Relaxed surfaces of HfMnSi (Pnma)

Miller indices refer to the conventional cell with roughly a = 6.5 Å, b = 3.7 Å, c = 7.5 Å. A slab's termination, or an adsorbate's site, needn't be the most stable one. Unless it was free, the lattice is the bulk crystal's, which may come from another functional.

A (101) slab (12 Hf, 12 Mn and 12 Si atoms), relaxed in r2SCAN:
36
Lattice="3.8151 0 0 0 9.9842 0 0 0 28.3616" pbc="T T F"
Si 0.954 0.577 7.467
Hf 2.861 2.463 7.684
Hf 0.954 7.843 7.923
Mn 2.861 5.603 8.252
Si 0.954 4.111 8.698
Mn 2.861 9.818 8.81
Mn 0.954 1.771 9.69
Si 2.861 7.544 9.794
Mn 0.954 6.071 10.256
Hf 2.861 3.819 10.726
Si 2.861 1.022 11.004
Hf 0.954 9.031 10.991
Si 0.954 4.773 12.412
Hf 2.861 6.762 12.47
Hf 0.954 1.982 12.698
Mn 2.861 9.729 13.174
Si 0.954 8.279 13.683
Mn 2.861 4.031 13.757
Mn 0.954 5.953 14.605
Si 2.861 1.706 14.679
Mn 0.954 0.255 15.187
Hf 2.861 8.002 15.663
Hf 0.954 3.222 15.892
Si 2.861 5.211 15.95
Hf 2.861 0.953 17.371
Si 0.954 8.962 17.358
Hf 0.954 6.165 17.636
Mn 2.861 3.913 18.105
Si 0.954 2.441 18.567
Mn 2.861 8.213 18.672
Mn 0.954 0.166 19.551
Si 2.861 5.873 19.663
Mn 0.954 4.381 20.11
Hf 2.861 2.142 20.439
Hf 0.954 7.521 20.678
Si 2.861 9.407 20.895

A (210) slab (20 Hf, 20 Mn and 20 Si atoms), relaxed in r2SCAN:
60
Lattice="7.6174 0 0 0 9.994 0 0 0 26.2899" pbc="T T F"
Si 6.63 2.52 7.437
Si 4.796 7.517 7.437
Hf 5.206 4.846 7.861
Hf 6.22 9.843 7.861
Mn 4.278 1.964 8.074
Mn 7.148 6.961 8.074
Mn 0.432 4.38 8.263
Mn 3.377 9.377 8.263
Hf 1.294 1.562 8.755
Si 2.816 3.84 8.774
Hf 2.515 6.559 8.755
Si 0.993 8.837 8.774
Si 4.785 0.414 10.016
Si 6.641 5.411 10.016
Hf 6.29 2.726 10.216
Hf 5.136 7.723 10.216
Mn 4.251 4.865 10.562
Mn 7.175 9.862 10.562
Mn 3.344 2.255 10.735
Mn 0.465 7.252 10.735
Hf 1.354 4.399 11.165
Hf 2.455 9.396 11.165
Si 0.977 1.707 11.396
Si 2.832 6.704 11.396
Si 4.778 3.311 12.433
Si 6.648 8.308 12.433
Hf 5.153 0.624 12.668
Hf 6.273 5.621 12.668
Mn 7.156 2.787 13.052
Mn 4.27 7.784 13.052
Mn 0.461 0.126 13.238
Mn 3.347 5.123 13.238
Hf 2.465 2.289 13.622
Hf 1.344 7.286 13.622
Si 0.969 4.599 13.857
Si 2.839 9.596 13.857
Si 6.641 1.206 14.894
Si 4.785 6.203 14.894
Hf 5.162 3.511 15.125
Hf 6.264 8.508 15.125
Mn 4.273 0.657 15.555
Mn 7.153 5.654 15.555
Mn 0.442 3.044 15.727
Mn 3.367 8.041 15.727
Hf 1.328 0.187 16.074
Hf 2.481 5.184 16.074
Si 2.833 2.499 16.273
Si 0.976 7.496 16.273
Hf 6.324 1.351 17.534
Si 6.624 4.07 17.515
Hf 5.103 6.348 17.534
Si 4.802 9.067 17.515
Mn 4.241 3.53 18.027
Mn 7.185 8.527 18.027
Mn 3.34 0.948 18.216
Mn 0.469 5.945 18.216
Hf 1.397 3.063 18.428
Hf 2.412 8.06 18.428
Si 0.987 0.393 18.853
Si 2.821 5.39 18.853

A (112) slab (20 Hf, 20 Mn and 20 Si atoms), relaxed in r2SCAN:
60
Lattice="7.4976 0 0 3.8826 10.0584 0 0 0 26.3172" pbc="T T F"
Si 6.685 7.407 7.494
Si 2.09 5.023 7.586
Mn 8.184 9.333 7.553
Hf 4.175 6.664 7.99
Mn 1.54 2.673 8.08
Hf 6.323 1.578 8.155
Mn 4.188 3.783 8.196
Hf 6.991 4.78 8.418
Si 3.655 1.42 8.588
Hf 5.447 9.683 8.581
Si 10.373 8.978 8.673
Mn 8.82 7.033 8.788
Mn 6.334 7.324 9.97
Si 4.909 5.318 10.126
Si 7.679 2.827 10.155
Hf 2.267 4.601 10.366
Hf 8.255 9.521 10.483
Mn 7.15 0.485 10.615
Mn 2.294 1.65 10.667
Hf 5.058 2.655 10.848
Hf 3.511 7.604 10.988
Si 8.407 6.884 11.24
Si 5.637 9.379 11.242
Mn 6.985 4.893 11.379
Mn 4.39 5.155 12.491
Si 5.74 0.687 12.599
Si 2.96 3.17 12.556
Hf 7.847 2.441 12.861
Hf 6.308 7.379 12.959
Mn 9.109 8.412 13.112
Mn 4.213 9.56 13.205
Hf 3.131 0.534 13.358
Hf 9.09 5.473 13.456
Si 3.699 7.227 13.718
Mn 5.049 2.759 13.826
Si 6.479 4.743 13.761
Mn 2.454 3.02 14.938
Si 1.032 1.029 15.077
Si 7.685 8.593 15.075
Hf 5.928 0.309 15.329
Hf 4.381 5.259 15.47
Mn 7.145 6.264 15.65
Mn 9.787 7.429 15.702
Hf 5.067 8.451 15.834
Hf 7.172 3.313 15.951
Si 4.53 2.596 16.191
Si 9.258 5.087 16.162
Mn 3.104 0.589 16.347
Mn 0.618 0.88 17.529
Si 10.446 8.993 17.644
Si 5.784 6.494 17.729
Hf 7.874 8.289 17.736
Hf 2.448 3.134 17.899
Mn 5.251 4.131 18.121
Mn 7.899 5.24 18.237
Hf 3.116 6.336 18.162
Hf 5.264 1.249 18.327
Si 7.349 2.891 18.731
Si 2.754 0.507 18.823
Mn 5.138 8.639 18.764

A (013) slab (20 Hf, 20 Mn and 20 Si atoms), relaxed in r2SCAN:
60
Lattice="6.4544 0 0 0 13.7485 0 0 0 24.3843" pbc="T T F"
Si 1.574 3.327 7.591
Si 1.653 10.201 7.591
Hf 0.142 1.029 7.685
Hf 3.085 7.903 7.685
Mn 0.957 5.75 7.845
Mn 2.27 12.624 7.845
Mn 5.564 3.678 8.031
Mn 4.118 10.552 8.031
Si 4.978 6.097 8.167
Si 4.704 12.971 8.167
Hf 3.402 1.555 8.502
Hf 6.28 8.43 8.502
Hf 3.073 4.672 9.542
Hf 0.155 11.546 9.542
Si 1.476 0.246 9.845
Si 1.752 7.121 9.845
Mn 0.957 2.656 9.944
Mn 2.27 9.531 9.944
Mn 5.514 0.511 10.24
Mn 4.168 7.385 10.24
Si 4.976 2.908 10.338
Si 4.705 9.782 10.338
Hf 6.281 5.325 10.562
Hf 3.401 12.199 10.562
Hf 3.087 1.544 11.742
Hf 0.14 8.418 11.742
Si 1.762 3.962 11.892
Si 1.465 10.836 11.892
Mn 2.284 6.331 12.069
Mn 0.943 13.205 12.069
Mn 4.17 4.242 12.315
Mn 5.511 11.116 12.315
Si 4.693 6.611 12.493
Si 4.989 13.485 12.493
Hf 6.314 2.154 12.642
Hf 3.367 9.028 12.642
Hf 0.174 5.248 13.822
Hf 3.053 12.122 13.822
Si 1.749 0.79 14.046
Si 1.478 7.665 14.046
Mn 2.287 3.188 14.145
Mn 0.941 10.062 14.145
Mn 4.185 1.042 14.44
Mn 5.497 7.916 14.44
Si 4.703 3.452 14.54
Si 4.979 10.326 14.54
Hf 3.382 5.901 14.843
Hf 6.3 12.775 14.843
Hf 0.174 2.143 15.882
Hf 3.053 9.017 15.882
Si 1.477 4.476 16.217
Si 1.75 11.35 16.217
Mn 2.336 0.02 16.353
Mn 0.891 6.895 16.353
Mn 5.497 4.823 16.54
Mn 4.185 11.697 16.54
Hf 3.369 2.67 16.699
Hf 6.312 9.544 16.699
Si 4.801 0.371 16.793
Si 4.88 7.245 16.793

A (201) slab (16 Hf, 16 Mn and 16 Si atoms), relaxed in r2SCAN:
48
Lattice="3.8151 0 0 0 16.5456 0 0 0 26.015" pbc="T T F"
Si 0.954 15.072 7.531
Mn 2.861 0.079 7.58
Mn 0.954 12.58 7.726
Hf 0.954 2.375 7.877
Si 0.954 5.076 8.251
Hf 0.954 9.503 8.279
Si 2.861 11.382 8.711
Hf 2.861 6.955 8.952
Mn 2.861 3.978 9.319
Hf 2.861 14.187 9.334
Si 2.861 1.515 9.585
Mn 0.954 16.507 9.572
Mn 2.861 9.567 10.442
Si 0.954 8.02 10.538
Mn 0.954 5.537 10.702
Hf 0.954 11.856 10.678
Hf 0.954 2.562 11.181
Si 0.954 14.627 11.248
Si 2.861 4.449 11.778
Hf 2.861 16.511 11.914
Hf 2.861 7.186 12.34
Mn 2.861 13.508 12.318
Mn 0.954 9.467 12.548
Si 2.861 11.003 12.475
Si 0.954 1.047 13.54
Mn 2.861 2.582 13.468
Hf 0.954 4.864 13.675
Mn 0.954 15.088 13.697
Hf 0.954 12.084 14.101
Si 0.954 7.601 14.238
Hf 2.861 9.488 14.835
Si 2.861 13.968 14.767
Hf 2.861 0.194 15.337
Mn 2.861 6.513 15.313
Si 2.861 4.029 15.477
Mn 0.954 2.483 15.573
Si 0.954 10.534 16.43
Mn 2.861 12.088 16.443
Mn 0.954 8.072 16.696
Hf 0.954 14.408 16.682
Hf 0.954 5.094 17.063
Si 0.954 0.668 17.305
Hf 2.861 2.546 17.736
Si 2.861 6.974 17.764
Hf 2.861 9.675 18.138
Mn 2.861 16.015 18.289
Mn 0.954 11.97 18.435
Si 2.861 13.523 18.484
